Relaxed structures from a DFT study of an O vacancy near the interface of amorphous Al2O3 on amorphous InGa3Zn2O8

They can include metastable forms and reference structures, such as a clean host or a free molecule. Learned potentials proposed many of the starting structures, and made any amorphous part.

A periodic cell (Al52Ga30In10O157Zn20), relaxed in HSE06:
269
Lattice="11 0 0 0 11 0 0 0 25.3497" pbc="T T T"
O 0.681 10.04 0.014
Ga 8.395 4.013 0.171
In 2.496 3.796 0.314
O 7.514 9.38 0.405
Zn 7.179 0.287 0.561
O 5.527 7.09 0.631
Zn 3.635 0.721 0.705
Ga 9.355 8.926 0.823
Ga 5.481 5.146 0.949
Ga 3.484 7.255 0.936
O 9.035 5.576 1.019
O 1.51 7.761 1.031
O 3.629 5.385 1.116
O 5.756 3.158 1.169
In 0.093 6.204 1.392
O 0.305 1.012 1.63
O 8.907 2.929 1.565
Zn 10.858 2.897 1.588
O 2.973 2.326 1.71
O 3.301 10.134 1.711
Zn 1.414 9.772 1.804
O 9.006 10.42 2.098
O 6.229 0.388 2.244
O 0.631 4.431 2.438
O 9.873 7.727 2.373
Ga 6.046 2.137 2.634
Zn 8.345 6.382 2.729
O 3.93 7.789 2.704
O 5.962 5.481 2.764
Ga 10.277 0.356 3.022
O 7.243 7.942 3.08
Zn 8.709 3.649 3.293
Ga 5.606 7.263 3.307
Ga 3.865 9.886 3.419
In 7.305 9.966 3.374
Ga 2.826 2.038 3.486
O 0.406 9.851 3.537
O 0.981 6.733 3.78
O 4.651 2.567 3.881
Zn 4.757 4.59 3.927
O 7.275 2.464 3.959
Ga 10.738 8.099 3.952
O 2.896 0.362 4.124
Ga 1.252 4.813 4.11
O 9.991 1.79 4.212
O 8.7 5.232 4.288
Zn 2.824 7.13 4.262
O 5.435 9.709 4.346
O 1.744 2.932 4.633
O 3.082 5.201 4.683
O 8.573 10.637 4.936
O 2.957 8.915 4.977
O 5.101 7.193 5.123
Zn 1.605 10.345 5.078
Ga 8.312 1.484 5.182
Ga 5.493 2.468 5.575
O 5.911 4.273 5.63
O 10.118 8.043 5.649
Zn 10.741 2.872 5.81
O 0.52 4.71 5.839
Ga 4.608 8.845 5.928
O 6.661 1.181 6.144
In 7.824 4.964 6.185
Zn 4.817 5.868 6.431
O 8.793 2.836 6.455
In 2.441 3.869 6.548
Zn 10.757 6.339 6.623
In 9.108 9.565 6.682
O 0.63 10.315 6.691
O 4.061 2.452 6.755
O 4.545 10.432 6.963
O 7.102 9.169 7.246
Ga 6.311 10.811 7.366
O 0.965 2.481 7.452
O 9.17 5.741 7.458
O 1.333 7.071 7.51
O 3.638 5.089 7.75
O 6.318 6.014 7.661
Zn 1.532 0.623 7.755
O 4.231 8.042 7.751
Ga 0.872 8.775 7.772
O 8.875 0.26 8.066
In 8.048 2.206 8.433
Ga 4.459 1.92 8.46
O 10.121 8.866 8.455
Ga 3.872 9.774 8.641
O 6.131 1.145 8.704
Zn 2.9 6.718 8.696
In 6.182 7.819 8.779
O 3.164 0.73 8.886
Ga 5.453 4.829 8.942
O 2.059 9.504 8.931
O 7.124 3.97 9.034
Ga 0.369 2.741 9.222
Zn 8.779 5.123 9.225
O 9.64 3.208 9.504
O 5.469 9.684 9.633
O 0.267 0.876 9.702
O 4.502 3.292 9.67
O 1.627 3.946 9.834
Ga 9.607 10.94 9.767
Ga 9.509 7.901 9.887
O 4.874 6.295 9.963
O 7.796 7.287 9.964
O 10.116 6.239 10.304
Zn 1.939 0.056 10.367
Zn 6.29 0.236 10.568
O 8.225 0.991 10.562
O 2.193 6.914 10.671
Ga 3.091 3.343 10.842
O 9.796 9.467 10.96
In 0.771 5.422 11.148
O 2.971 9.827 11.383
O 2.448 1.763 11.56
In 9.127 2.591 11.644
Zn 7.794 6.317 11.743
Ga 4.391 6.385 11.753
Ga 2.212 8.301 11.933
O 10.961 3.558 11.956
O 5.327 1.018 12.081
O 8.202 4.462 12.145
O 3.551 4.669 12.052
O 6.041 6.933 12.403
Zn 3.683 0.159 12.579
O 10.311 1.141 12.845
Ga 9.842 9.085 12.8
Ga 1.1 1.555 12.86
O 8.473 7.852 12.946
O 3.487 7.473 13.023
O 0.622 8.316 12.982
O 0.64 5.633 13.262
Ga 6.189 1.864 13.425
Ga 6.717 8.251 13.54
O 1.977 0.085 13.579
O 8.033 2.118 13.617
O 6 3.673 13.692
Al 0.042 4.053 13.666
Al 7.829 4.094 13.836
Zn 4.134 4.169 13.788
O 6.56 10.042 13.807
O 1.285 2.885 14.09
Al 0.72 7.039 14.251
O 9.714 10.046 14.36
Ga 9.446 0.979 14.579
O 9.552 4.042 14.597
O 7.509 5.613 14.792
Al 3.745 7.505 14.872
O 5.535 1.373 15.137
O 4.229 5.717 15.053
O 5.805 7.62 15.113
O 3.367 9.309 15.124
Al 2.011 10.485 15.218
O 2.088 6.773 15.272
O 10.332 7.288 15.266
Al 6.494 10.854 15.34
O 3.315 3.443 15.515
Al 5.905 5.797 15.648
Al 8.787 6.496 15.735
Al 9.964 9.005 15.81
O 8.103 0.371 15.917
O 10.553 1.928 15.898
Al 1.44 2.526 15.87
Al 2.567 5.122 15.897
O 2.29 0.988 16.076
O 8.322 8.239 16.098
O 0.638 9.683 16.086
Al 4.821 2.715 16.186
O 0.858 4.287 16.164
Al 9.892 3.602 16.418
O 5.875 4.133 16.51
O 5.762 9.811 16.531
Al 6.641 8.234 16.738
Al 4.093 9.378 16.767
O 9.059 5.199 16.925
O 8.184 2.874 16.954
O 4.087 7.656 16.984
O 6.775 6.388 17.18
Al 7.418 4.418 17.373
Al 8.076 1.216 17.488
O 2.696 5.324 17.629
O 2.892 10.207 17.627
O 4.377 1.94 17.665
O 1.604 2.551 17.842
Al 1.139 9.631 17.841
Al 2.735 1.036 17.944
Al 2.936 6.995 18.136
O 6.641 0.617 18.331
O 10.368 3.494 18.298
Al 1.246 4.373 18.254
O 1.481 7.957 18.255
O 10.322 9.133 18.287
O 9.46 0.85 18.527
O 6.946 8.547 18.464
Al 0.015 1.844 18.624
O 0.97 0.242 18.659
O 0.194 5.751 18.651
Al 7.356 6.854 18.927
Al 10.835 7.457 19.022
O 7.634 4.753 19.103
Al 9.565 5.081 19.077
O 9.08 6.87 19.137
Al 5.22 1.527 19.194
Al 6.486 10.057 19.403
Al 9.585 10.301 19.42
O 4.802 9.368 19.57
O 3.496 0.913 19.671
O 3.587 6.827 19.742
O 1.978 4.285 20.016
O 6.061 6.426 20.049
O 6.058 2.885 20.111
O 8.073 10.101 20.241
O 0.549 1.94 20.348
Al 1.078 0.191 20.547
Al 6.216 4.69 20.485
Al 5.012 7.837 20.545
O 5.804 0.43 20.611
O 2.161 9.754 20.577
O 0.259 7.512 20.743
Al 3.854 10.427 20.665
Al 3.044 5.51 20.753
O 9.813 4.841 20.88
O 10.523 10.403 20.875
Al 1.415 3.14 21.237
O 4.473 4.604 21.314
Al 6.633 1.776 21.445
Al 1.834 8.168 21.502
O 6.366 8.594 21.494
Al 0.178 5.925 21.722
O 3.72 8.299 21.798
O 8.326 2.249 21.935
O 1.991 6.322 21.898
Al 7.731 9.533 21.882
O 7.242 4.826 22.009
Al 8.823 3.998 22.081
O 2.811 2.511 22.17
O 1.166 0.379 22.352
O 0.629 4.14 22.423
O 4.012 10.965 22.466
Al 4.253 3.425 22.609
Al 10.748 10.185 22.663
O 7.197 0.055 22.841
O 5.709 2.43 22.808
O 9.201 9.073 22.771
Al 2.637 0.94 23.008
O 0.943 8.797 23.034
O 10.311 6.282 23.242
O 5.126 6.383 23.288
Al 6.688 5.759 23.418
Al 4.354 7.898 23.353
Al 8.506 1.271 23.455
Al 5.467 10.794 23.475
O 9.28 3.904 23.833
Al 9.368 7.622 23.813
O 10.045 0.502 23.854
Al 0.027 4.288 24.045
O 7.656 7.127 24.027
O 5.474 9.123 24.023
O 4.15 3.501 24.371
O 3.124 8.027 24.59
O 2.29 0.984 24.682
Al 5.8 2.608 24.721
Al 1.449 8.585 24.717
O 7.586 1.925 24.806
O 6.691 4.581 24.808
O 5.26 0.824 24.907
O 0.457 2.761 25.006
Al 6.549 8.148 25.034
Al 0.518 0.871 25.117
O 1.036 5.234 25.125

A periodic cell (Al104Ga60In20O315Zn40, charge +2), relaxed in HSE06:
539
Lattice="11 11 0 -11 11 0 0 0 25.3497" pbc="T T T"
Ga -2.598 15.32 0.146
O -3.132 9.341 0.224
Ga -2.693 3.984 0.314
O 5.442 7.106 0.334
O 7.739 9.438 0.278
O 0.313 9.834 0.318
O -0.03 20.922 0.317
In 2.497 3.853 0.364
In 2.59 14.759 0.477
O -5.428 7.111 0.586
Zn 7.196 11.357 0.592
Zn -3.483 11.278 0.732
Zn 3.582 11.623 0.694
Zn -7.481 11.682 0.672
Ga -5.529 16.179 0.917
Ga 3.416 7.264 1.003
Ga -1.444 9.048 0.963
Ga 5.554 16.207 1.002
Ga 3.53 18.239 0.987
O 3.631 5.401 1.139
O -2.117 5.564 1.133
Ga 9.404 9.428 1.096
O -5.241 14.189 1.143
O -1.891 16.779 1.066
O 1.501 7.651 1.202
O 5.745 14.219 1.215
O 3.686 16.357 1.151
In -0.066 6.168 1.267
In 0.138 17.352 1.45
Zn 1.465 20.51 1.416
Zn -0.207 14.034 1.516
O -2.134 14.148 1.48
O 1.746 18.61 1.484
O -2.018 2.929 1.648
O 0.134 12.141 1.557
Zn -0.08 2.93 1.681
O -7.747 10.089 1.682
O 3.25 10.069 1.75
O 2.995 13.189 1.732
O -7.998 13.302 1.671
O 0.336 1.073 1.788
Zn 1.448 9.521 1.941
O -2.039 10.541 2.131
O -4.752 11.349 2.201
O 6.105 11.395 2.227
O -1.121 7.797 2.348
O 8.838 10.764 2.271
O 0.842 15.495 2.256
O -1.151 18.993 2.257
O 0.713 4.525 2.374
Ga -5.004 13.103 2.576
O -6.955 7.809 2.735
O 3.958 7.778 2.728
Ga 5.99 13.152 2.657
O -5.036 16.569 2.708
Zn -2.652 17.582 2.725
O -4.996 5.558 2.82
Zn -2.74 6.382 2.813
O 7.173 8.105 2.956
O -3.735 8.021 3.078
Ga -0.721 11.433 3.066
Ga 10.3 11.464 3.181
Zn -2.477 14.811 3.219
Zn -2.278 3.627 3.387
Ga 5.621 7.313 3.39
Ga -7.194 9.842 3.393
Ga -8.191 13.008 3.446
Ga -5.348 7.331 3.475
Ga 3.842 9.911 3.467
In -3.751 10.02 3.502
In 7.209 10.108 3.506
Ga 2.84 13.033 3.522
O 0.357 9.889 3.56
O 0.313 20.929 3.627
O -3.717 13.466 3.846
O -6.362 13.58 3.828
O 0.697 17.714 3.812
O 0.92 6.765 3.937
O 4.619 13.626 3.897
Zn -6.251 15.606 3.85
Zn 4.723 15.677 3.942
Ga -0.323 8.113 3.989
O 7.244 13.454 3.965
Zn 2.607 18.178 3.98
Ga -0.367 19.23 3.964
Ga 1.252 4.839 4.102
O -8.076 11.354 4.138
Ga 1.224 15.802 4.051
O 2.862 11.364 4.165
O -1.011 12.847 4.23
O -1.05 1.907 4.347
O -2.314 5.245 4.348
Zn 2.782 7.151 4.271
O -2.416 16.364 4.251
O -5.629 9.657 4.353
O 5.387 9.742 4.417
O 3.007 16.318 4.536
O 1.772 2.978 4.567
O 1.736 13.972 4.591
O 3.1 5.246 4.659
O -8.113 8.849 4.926
O 2.943 8.92 4.991
O -2.411 10.694 4.951
O 8.538 10.707 5.015
Zn -9.404 10.347 5.071
Zn 1.579 10.342 5.125
Ga -2.73 12.542 5.144
O 5.164 7.231 5.184
O -5.778 7.181 5.269
Ga 8.245 12.539 5.27
Ga -5.579 13.478 5.542
Ga 5.429 13.513 5.601
O -5.127 15.277 5.57
O 5.855 15.309 5.645
O -1.075 19.064 5.62
O -1.001 8.064 5.655
O 0.506 4.709 5.838
O 0.43 15.706 5.761
Zn -0.371 2.953 5.943
Ga -6.506 8.778 5.944
Zn -0.372 13.912 5.856
Ga 4.575 8.852 5.996
O -4.427 12.142 6.002
O 6.564 12.188 6.136
In -3.243 5.015 6.229
In -3.249 16.023 6.186
Zn 4.756 5.843 6.402
O -2.317 13.87 6.444
O -2.323 2.893 6.549
In 2.407 3.854 6.528
In 2.329 14.876 6.532
Zn 4.728 16.853 6.529
Zn -0.318 17.369 6.517
Zn -0.282 6.359 6.587
In -1.9 9.626 6.722
In 9.036 9.592 6.726
O 0.574 10.31 6.708
O -6.979 13.449 6.742
O 0.598 21.329 6.685
O 3.983 13.484 6.751
O -6.536 10.385 6.944
O 4.476 10.455 7
O 7.021 9.197 7.246
O -3.907 9.21 7.265
Ga -4.772 10.814 7.269
Ga 6.242 10.847 7.399
O 0.884 13.487 7.449
O -1.855 16.736 7.439
O 0.941 2.484 7.46
O -1.845 5.751 7.479
O 1.281 7.092 7.498
O 1.197 18.112 7.475
O -4.731 17.015 7.641
O 3.587 5.091 7.734
O -4.725 5.949 7.743
Zn -9.477 11.622 7.74
O 3.414 16.142 7.696
O -6.825 8.01 7.79
O 4.181 8.056 7.789
Ga 0.829 8.783 7.815
Zn 1.468 11.624 7.794
Ga 0.8 19.812 7.785
O -2.07 11.318 8.069
O 8.83 11.284 8.084
Ga -6.564 12.917 8.449
O -0.911 8.907 8.512
Ga 4.404 12.966 8.453
In -2.968 13.212 8.458
In 8.03 13.215 8.536
O -0.937 19.944 8.521
O -4.884 12.14 8.624
Zn 2.842 6.706 8.685
Ga -7.167 9.757 8.657
Ga 3.829 9.8 8.682
O 6.086 12.203 8.717
Zn 2.744 17.715 8.676
In -4.846 7.834 8.786
In 6.143 7.83 8.781
O -8.984 9.507 8.927
O 2.012 9.556 8.941
O -7.855 11.727 8.878
O 3.12 11.779 8.907
Ga -5.561 15.832 8.936
O -3.892 14.983 9.034
Ga 5.575 15.836 9.125
Ga 0.391 2.724 9.25
Zn -2.148 5.107 9.25
Ga 0.343 13.755 9.237
Zn -2.237 16.127 9.208
O -3.804 3.983 9.26
O -1.326 3.206 9.534
O -1.381 14.226 9.529
O -5.569 9.687 9.633
O 5.451 9.719 9.627
O -6.506 14.296 9.647
O 4.475 14.357 9.644
O 0.256 0.862 9.71
O 0.259 11.899 9.733
O 1.623 3.964 9.841
Ga -1.388 10.938 9.782
Ga 9.604 10.908 9.767
Ga -1.529 7.939 9.944
O 1.588 14.962 9.859
Ga -1.533 18.928 9.941
O -6.112 6.301 10.022
O 4.865 6.296 9.963
O -3.247 7.363 10.008
O -3.251 18.333 9.977
O -0.946 6.262 10.382
Zn -9.084 11.033 10.362
Zn 1.929 11.09 10.4
O -0.981 17.241 10.363
Zn -4.701 11.219 10.52
O 2.094 6.934 10.614
Zn 6.286 11.247 10.572
O -2.79 11.994 10.551
O 8.225 11.992 10.567
O 2.054 17.922 10.619
Ga 3.092 3.357 10.83
Ga 3.072 14.383 10.84
O -1.195 9.492 11.017
O -1.212 20.473 11.023
In 0.74 5.423 11.162
In 0.697 16.424 11.176
O -8.03 9.791 11.345
O 2.974 9.825 11.365
O -8.544 12.765 11.524
O 2.462 12.79 11.567
In -1.852 2.571 11.67
In -1.877 13.573 11.667
Zn -3.147 17.303 11.746
Zn -3.126 6.303 11.753
Ga 4.471 6.352 11.761
Ga 4.482 17.35 11.809
Ga 2.202 8.288 11.886
Ga 2.194 19.268 11.896
O -0.01 3.537 11.977
O 3.582 4.666 12.044
O -5.643 12.006 12.045
O -0.043 14.539 11.997
O 5.344 12.024 12.09
O 3.58 15.665 12.072
O -2.746 4.447 12.175
O -2.793 15.442 12.172
O 6.093 6.888 12.441
O -4.885 6.87 12.471
Zn -7.289 11.149 12.493
Zn 3.703 11.162 12.552
Ga 1.117 1.556 12.834
O -0.667 1.104 12.857
O 3.507 7.457 12.949
Ga -1.116 9.094 12.861
O -0.675 12.1 12.852
Ga 1.105 12.567 12.853
Ga -1.132 20.081 12.868
O -2.462 7.829 12.985
O 0.66 8.318 13.012
O 3.504 18.453 12.971
O -2.484 18.818 12.986
O 0.647 19.31 13.02
O 0.644 5.637 13.283
O 0.613 16.639 13.3
Ga -4.788 12.831 13.406
Ga 6.214 12.85 13.44
O -8.969 11.085 13.514
Ga -4.216 8.225 13.565
Ga 6.766 8.223 13.571
O 2.011 11.099 13.56
O -2.949 13.097 13.624
O 8.058 13.099 13.635
Al 0.077 4.045 13.686
O -4.997 14.635 13.711
O 6.024 14.66 13.695
Al 0.051 15.047 13.705
Al -3.144 4.07 13.848
Zn 4.138 4.139 13.779
O -4.396 10.015 13.798
O 6.571 10.015 13.801
Zn 4.145 15.109 13.795
Al -3.178 15.076 13.856
O 1.321 2.867 14.078
O 1.297 13.871 14.107
Al 0.74 7.04 14.284
Al 0.724 18.044 14.304
O -1.231 10.017 14.45
O 9.723 10.013 14.446
O -1.415 4.017 14.616
Ga -1.523 11.933 14.59
Ga 9.478 11.931 14.596
O -1.446 15.025 14.63
O -3.456 5.581 14.815
Al -7.229 7.471 14.791
Al 3.767 7.476 14.756
O -3.495 16.593 14.826
O 4.238 5.704 15.033
O 4.246 16.691 15.036
O -5.197 7.596 15.111
O 5.769 7.612 15.117
O -7.572 9.261 15.094
O 3.389 9.258 15.105
Al -8.913 10.469 15.13
O -5.444 12.337 15.117
O 5.543 12.347 15.145
Al 2.048 10.468 15.174
O 2.137 6.779 15.272
O -0.617 7.265 15.348
Al -4.478 10.827 15.327
Al 6.507 10.825 15.333
O 2.132 17.761 15.275
O -0.641 18.267 15.363
O 3.342 3.428 15.511
O 3.34 14.411 15.531
Al -5.078 5.771 15.628
Al -2.181 6.478 15.747
Al -5.104 16.809 15.668
Al -2.212 17.487 15.747
Al 1.514 2.512 15.844
O -0.402 1.893 15.903
Al 2.611 5.127 15.917
Al -0.986 8.98 15.945
O -2.886 11.363 15.915
O 8.098 11.366 15.914
O -0.426 12.898 15.912
Al 1.495 13.503 15.875
Al 2.619 16.113 15.915
O -8.637 11.958 16.027
Al -1.016 19.989 15.956
O 0.744 20.652 15.979
O -2.671 8.206 16.087
O 0.74 9.641 16.072
O 2.337 11.945 16.091
Al -6.142 13.697 16.143
O -2.717 19.206 16.077
O 0.926 4.274 16.155
Al 4.84 13.678 16.204
O 0.928 15.267 16.177
Al -1.099 3.547 16.398
Al -1.142 14.545 16.413
O -5.189 9.786 16.536
O 5.776 9.797 16.536
O -5.143 15.14 16.502
O 5.876 15.109 16.494
Al -4.341 8.19 16.734
Al -6.851 9.323 16.728
Al 4.119 9.319 16.721
Al 6.631 8.216 16.775
O -1.921 5.163 16.945
O -2.812 2.859 16.959
O -2.849 13.866 16.96
O -1.967 16.169 16.951
O -6.844 7.632 17.09
O -4.215 6.353 17.164
O 4.185 7.651 17.155
O -4.245 17.393 17.223
Al -3.596 4.402 17.354
Al -3.626 15.424 17.37
Al -2.911 12.204 17.474
Al 8.063 12.198 17.478
O -8.001 10.194 17.609
O -6.559 12.937 17.637
O 2.743 5.3 17.667
O 3.011 10.172 17.681
O 4.405 12.953 17.715
O 2.738 16.303 17.671
Al 1.25 20.622 17.686
O 1.661 2.505 17.808
Al 1.247 9.605 17.802
Al -8.185 12.022 17.884
O 1.649 13.522 17.857
Al 2.798 12.004 17.956
O -0.75 20.078 17.981
O -0.692 9.097 18.122
O 1.482 18.957 18.137
O -0.574 3.446 18.221
Al 1.253 4.325 18.207
Al 2.986 6.961 18.224
O -0.62 14.434 18.232
Al 1.228 15.343 18.177
Al 2.941 17.982 18.164
O 1.528 7.947 18.278
O -4.335 11.603 18.334
O 6.636 11.602 18.335
O 9.49 11.788 18.441
Al 0.044 1.776 18.517
O -4.022 8.505 18.458
O 6.981 8.589 18.495
O -10 11.167 18.537
O -1.522 11.8 18.492
O 0.15 16.712 18.469
O 0.23 5.742 18.554
O 1.01 11.191 18.617
Al 0.039 12.793 18.574
Al -0.144 18.405 18.844
Al -1.418 5.065 18.912
Al -3.654 6.791 18.916
Al -0.144 7.43 18.949
Al -1.477 16.045 18.931
Al -3.658 17.891 19.003
O -3.391 4.78 19.076
O -1.907 6.858 19.079
O -3.412 15.757 19.095
O -1.903 17.866 19.128
Al -5.741 12.537 19.176
Al 5.259 12.542 19.249
Al -4.481 10.039 19.325
Al -1.419 10.232 19.34
Al 9.589 10.208 19.256
Al 6.522 10.084 19.439
O -7.462 11.936 19.636
O -6.103 9.318 19.663
O 3.53 11.845 19.696
O 3.5 6.737 19.9
O 3.303 17.918 19.906
O -5.04 6.383 19.996
O 1.875 4.174 20.052
O 6.036 6.397 20.108
O 5.083 9.176 20.145
O -4.903 13.853 20.136
O 1.82 15.365 20.097
O -2.926 10.07 20.217
O 8.125 10.244 20.229
O 6.127 13.864 20.17
O 0.532 1.775 20.265
O 0.56 12.88 20.305
Al -9.88 11.06 20.394
O -8.674 9.733 20.466
Al 1.111 11.127 20.489
Al -4.763 15.645 20.488
Al 6.262 15.652 20.499
O 0.527 18.3 20.498
O -1.102 4.735 20.634
O 2.209 9.703 20.581
O -5.204 11.412 20.613
O 5.812 11.449 20.621
O -0.332 21.028 20.616
O 0.275 7.484 20.684
Al -5.887 7.828 20.666
Al -7.024 10.5 20.656
O -1.212 15.671 20.689
Al 2.944 5.355 20.821
O -0.448 10.3 20.777
Al 3.9 10.394 20.759
Al 3.022 16.448 20.839
Al 4.873 7.529 20.883
Al 1.304 2.973 21.233
Al 1.339 14.089 21.245
Al 2.094 19.069 21.165
O 4.433 15.517 21.295
O 4.4 4.476 21.357
Al 0.108 16.78 21.408
Al 0.116 5.827 21.502
Al 1.804 8.12 21.545
Al -4.354 12.739 21.482
O -4.534 8.445 21.631
Al 6.733 12.738 21.558
O 7.504 8.136 21.737
O 1.856 6.169 21.944
O -7.185 8.23 21.875
Al -3.26 9.522 21.867
Al 7.968 9.8 21.924
O -3.679 4.887 21.987
O 3.582 8.265 21.993
O -2.663 13.245 22.017
O 8.385 13.416 22.013
O -3.742 15.814 22.011
Al -1.989 4.239 22.093
Al -2.133 15.015 22.076
O 2.02 17.197 22.147
O -9.916 11.193 22.235
O 2.712 13.49 22.238
O 1.104 11.335 22.297
O -8.33 13.361 22.271
O 0.373 3.883 22.394
O 0.482 15.125 22.369
Al 0.003 20.799 22.412
O -7.01 10.921 22.487
O 3.961 10.986 22.529
Al -0.259 10.117 22.573
Al -6.832 14.257 22.62
Al 4.216 14.361 22.621
O -1.786 9.036 22.724
O -0.961 17.386 22.67
O -1.135 5.982 22.782
O 5.222 6.65 22.782
O -3.824 11.021 22.825
O 7.095 11.126 22.758
O -5.315 13.363 22.828
O 5.693 13.429 22.844
Al -2.191 18.575 22.78
O 1.15 19.518 22.778
O -1.596 20.285 22.898
O 0.887 8.766 23.058
Al -8.503 11.72 23.062
Al 2.525 11.889 23.054
O -5.856 6.29 23.202
Al -4.29 5.735 23.414
Al -6.551 7.824 23.435
Al -4.371 16.814 23.35
Al 4.274 7.928 23.547
Al -5.566 10.782 23.539
Al 5.46 10.869 23.485
Al -2.527 12.207 23.489
Al -1.663 7.446 23.553
Al 8.774 12.894 23.677
Al 1.622 18.085 23.694
O -0.953 11.457 23.907
O -1.693 15.047 23.871
O -1.69 3.712 24.008
O -3.326 7.09 24.04
O 5.506 9.161 24.005
Al 0.042 15.462 24.008
Al 0.098 4.01 24.093
O -5.517 9.112 24.144
O 10.027 11.863 24.143
O -3.305 18.056 24.091
O -6.879 14.507 24.364
O 4.095 14.456 24.387
O 3.089 18.598 24.529
O 2.939 7.962 24.663
O -8.947 11.499 24.715
O 2.071 11.763 24.725
Al -5.236 13.534 24.749
O 0.772 16.921 24.722
O -4.319 4.589 24.824
Al 1.105 8.294 24.791
O -3.452 12.804 24.838
Al 5.749 13.641 24.757
O -4.346 15.67 24.774
O -5.887 11.837 24.902
O 5.202 11.843 24.942
O 7.502 13.025 24.904
O 0.944 5.253 24.981
O -0.68 7.693 25.004
Al 6.665 8.206 24.999
O 0.7 2.714 25.14
Al -4.319 8.163 25.072
O 0.71 14.241 25.086
Al 0.379 11.594 25.227
Al 0.354 0.777 25.295
